Relaxed structures: P63/mmc Nb2GaC(0001) on R-3m RbLuSe2(0001)

7 cells of Nb2GaC(0001) on 4 of RbLuSe2(0001), with [1-540] along [1-210]; the film is strained by −0.6% and −0.6% in the plane and +0.6% along its normal. The learned potential PET-MAD placed the film on the substrate, for up to three pairs of terminations. DFT then relaxed up to 6 Å on each side of the interface, with the rest of the substrate held and the rest of the film rigid, and the same atoms of each slab alone.

The strained slab of P63/mmc Nb2GaC(0001) alone (14 C, 14 Ga and 28 Nb atoms), relaxed in r2SCAN+rVV10:
56
Lattice="-8.2219 0 0 4.111 -7.1204 0 0 0 25.6" pbc="T T F"
Nb 2.494 -6.331 7.119
Nb -2.792 -5.314 7.119
Nb 0.145 -4.296 7.119
Nb -5.141 -3.279 7.119
Nb -2.205 -2.262 7.119
Nb -7.49 -1.245 7.119
Nb -4.554 -0.228 7.119
C -2.193 -7.013 8.277
C 0.743 -5.996 8.277
C -4.542 -4.979 8.277
C -1.606 -3.962 8.277
C 1.331 -2.945 8.277
C -3.955 -1.927 8.277
C -1.019 -0.91 8.277
Nb -3.943 -6.68 9.523
Nb -1.007 -5.663 9.523
Nb 1.93 -4.646 9.523
Nb -3.356 -3.628 9.523
Nb -0.419 -2.611 9.523
Nb -5.705 -1.594 9.523
Nb -2.768 -0.577 9.523
Ga 2.505 -6.336 11.708
Ga -2.781 -5.319 11.708
Ga 0.156 -4.302 11.708
Ga -5.13 -3.284 11.708
Ga -2.194 -2.267 11.708
Ga -7.479 -1.25 11.708
Ga -4.543 -0.233 11.708
Nb -3.96 -6.675 13.88
Nb -1.024 -5.658 13.88
Nb 1.913 -4.641 13.88
Nb -3.373 -3.624 13.88
Nb -0.436 -2.606 13.88
Nb -5.722 -1.589 13.88
Nb -2.785 -0.572 13.88
C -2.199 -7.015 15.116
C 0.737 -5.998 15.116
C -4.549 -4.981 15.116
C -1.612 -3.963 15.116
C 1.324 -2.946 15.116
C -3.961 -1.929 15.116
C -1.025 -0.912 15.116
Nb 2.5 -6.336 16.348
Nb -2.785 -5.319 16.348
Nb 0.151 -4.301 16.348
Nb -5.134 -3.284 16.348
Nb -2.198 -2.267 16.348
Nb -7.483 -1.25 16.348
Nb -4.547 -0.233 16.348
Ga -3.952 -6.676 18.459
Ga -1.016 -5.659 18.459
Ga 1.921 -4.641 18.459
Ga -3.365 -3.624 18.459
Ga -0.429 -2.607 18.459
Ga -5.714 -1.59 18.459
Ga -2.778 -0.573 18.459

The interface (14 C, 14 Ga, 12 Lu, 28 Nb, 12 Rb and 24 Se atoms), relaxed in r2SCAN+rVV10:
104
Lattice="-8.2219 0 0 4.111 -7.1204 0 0 0 51.2" pbc="T T F"
Rb -2.08 -3.575 6.633
Rb -4.135 -0.015 6.633
Se -4.13 -4.754 8.764
Se 0.012 -4.737 8.761
Se -6.185 -1.194 8.764
Se -2.044 -1.177 8.761
Lu -2.078 -5.943 10.304
Lu 2.068 -5.925 10.297
Lu -4.134 -2.383 10.304
Lu 0.012 -2.365 10.297
Se 0.003 -7.115 11.846
Se -2.052 -3.555 11.846
Se 2.049 -3.562 11.85
Se -0.006 -0.001 11.85
Rb -4.111 -4.747 14.206
Rb 0 -4.747 14.206
Rb -6.166 -1.187 14.206
Rb -2.055 -1.187 14.206
Se -2.056 -5.934 16.626
Se 2.056 -5.934 16.626
Se -4.111 -2.373 16.626
Se 0 -2.373 16.626
Lu -2.056 -3.56 18.151
Lu 2.056 -3.56 18.151
Lu -4.111 0 18.151
Lu 0 0 18.151
Se -4.111 -4.747 19.676
Se 0 -4.747 19.676
Se -6.166 -1.187 19.676
Se -2.055 -1.187 19.676
Rb -2.056 -5.934 22.096
Rb 2.056 -5.934 22.096
Rb -4.111 -2.373 22.096
Rb 0 -2.373 22.096
Se -4.102 -7.119 24.5
Se -6.158 -3.559 24.5
Se -2.054 -3.567 24.51
Se -4.11 -0.006 24.51
Lu -2.039 -1.178 26.05
Lu -4.128 -4.756 26.056
Lu 0.017 -4.738 26.051
Lu -6.183 -1.194 26.056
Se -2.069 -5.934 27.544
Se -4.123 -2.377 27.542
Se 2.058 -5.928 27.553
Se 0.005 -2.366 27.551
Rb -2.057 -3.553 29.801
Rb -4.125 -0.009 29.788
Ga -0.722 -4.815 33.147
Ga 1.758 -6.657 33.182
Ga -3.718 -5.597 33.201
Ga 2.078 -3.603 33.187
Ga -3.461 -2.667 33.164
Ga -0.241 -1.45 33.188
Ga -5.657 -0.431 33.232
Nb -0.34 -6.295 35.419
Nb 2.589 -5.247 35.408
Nb -2.707 -4.239 35.39
Nb 0.219 -3.219 35.359
Nb -5.078 -2.184 35.413
Nb -2.127 -1.204 35.377
Nb -7.41 -0.151 35.429
C 3.17 -6.963 36.629
C -2.093 -5.939 36.633
C 0.839 -4.918 36.618
C -4.447 -3.902 36.627
C -1.509 -2.896 36.617
C -6.818 -1.878 36.63
C -3.859 -0.871 36.636
Nb 1.437 -6.633 37.86
Nb -3.848 -5.608 37.868
Nb -0.907 -4.593 37.855
Nb 2.02 -3.579 37.863
Nb -3.256 -2.563 37.853
Nb -0.33 -1.548 37.854
Nb -5.61 -0.526 37.866
Ga -0.34 -6.281 40.023
Ga 2.597 -5.263 40.023
Ga -2.689 -4.246 40.023
Ga 0.248 -3.229 40.023
Ga -5.038 -2.212 40.023
Ga -2.101 -1.195 40.023
Ga -7.387 -0.177 40.023
Nb 1.421 -6.621 42.194
Nb -3.865 -5.604 42.194
Nb -0.928 -4.586 42.194
Nb 2.008 -3.569 42.194
Nb -3.277 -2.552 42.194
Nb -0.341 -1.535 42.194
Nb -5.626 -0.517 42.194
C 3.184 -6.962 43.42
C -2.102 -5.944 43.42
C 0.835 -4.927 43.42
C -4.451 -3.91 43.42
C -1.514 -2.893 43.42
C -6.8 -1.875 43.42
C -3.863 -0.858 43.42
Nb -0.338 -6.284 44.586
Nb 2.599 -5.267 44.586
Nb -2.687 -4.25 44.586
Nb 0.249 -3.232 44.586
Nb -5.036 -2.215 44.586
Nb -2.1 -1.198 44.586
Nb -7.385 -0.181 44.586

The strained slab of P63/mmc Nb2GaC(0001) alone (14 C, 14 Ga and 28 Nb atoms), relaxed in r2SCAN+rVV10:
56
Lattice="-8.2219 0 0 4.111 -7.1204 0 0 0 25.6" pbc="T T F"
Ga 1.517 -6.661 7.085
Ga -3.769 -5.644 7.085
Ga -0.832 -4.627 7.085
Ga -6.118 -3.609 7.085
Ga -3.181 -2.592 7.085
Ga -0.245 -1.575 7.085
Ga -5.53 -0.558 7.085
Nb -0.333 -6.289 9.271
Nb 2.603 -5.272 9.271
Nb -2.683 -4.255 9.271
Nb 0.254 -3.237 9.271
Nb -5.032 -2.22 9.271
Nb -2.095 -1.203 9.271
Nb -7.381 -0.186 9.271
C 3.21 -6.978 10.502
C -2.075 -5.96 10.502
C 0.861 -4.943 10.502
C -4.424 -3.926 10.502
C -1.488 -2.909 10.502
C -6.774 -1.891 10.502
C -3.837 -0.874 10.502
Nb 1.465 -6.646 11.733
Nb -3.82 -5.629 11.733
Nb -0.884 -4.612 11.733
Nb 2.053 -3.595 11.733
Nb -3.233 -2.578 11.733
Nb -0.297 -1.56 11.733
Nb -5.582 -0.543 11.733
Ga -0.311 -6.297 13.893
Ga 2.625 -5.279 13.893
Ga -2.66 -4.262 13.893
Ga 0.276 -3.245 13.893
Ga -5.01 -2.228 13.893
Ga -2.073 -1.211 13.893
Ga -7.359 -0.193 13.893
Nb 1.449 -6.637 16.064
Nb -3.836 -5.62 16.064
Nb -0.9 -4.602 16.064
Nb 2.037 -3.585 16.064
Nb -3.249 -2.568 16.064
Nb -0.313 -1.551 16.064
Nb -5.598 -0.533 16.064
C 3.212 -6.978 17.291
C -2.073 -5.96 17.291
C 0.863 -4.943 17.291
C -4.422 -3.926 17.291
C -1.486 -2.909 17.291
C -6.772 -1.891 17.291
C -3.835 -0.874 17.291
Nb -0.31 -6.3 18.457
Nb 2.627 -5.283 18.457
Nb -2.659 -4.266 18.457
Nb 0.278 -3.248 18.457
Nb -5.008 -2.231 18.457
Nb -2.072 -1.214 18.457
Nb -7.357 -0.197 18.457
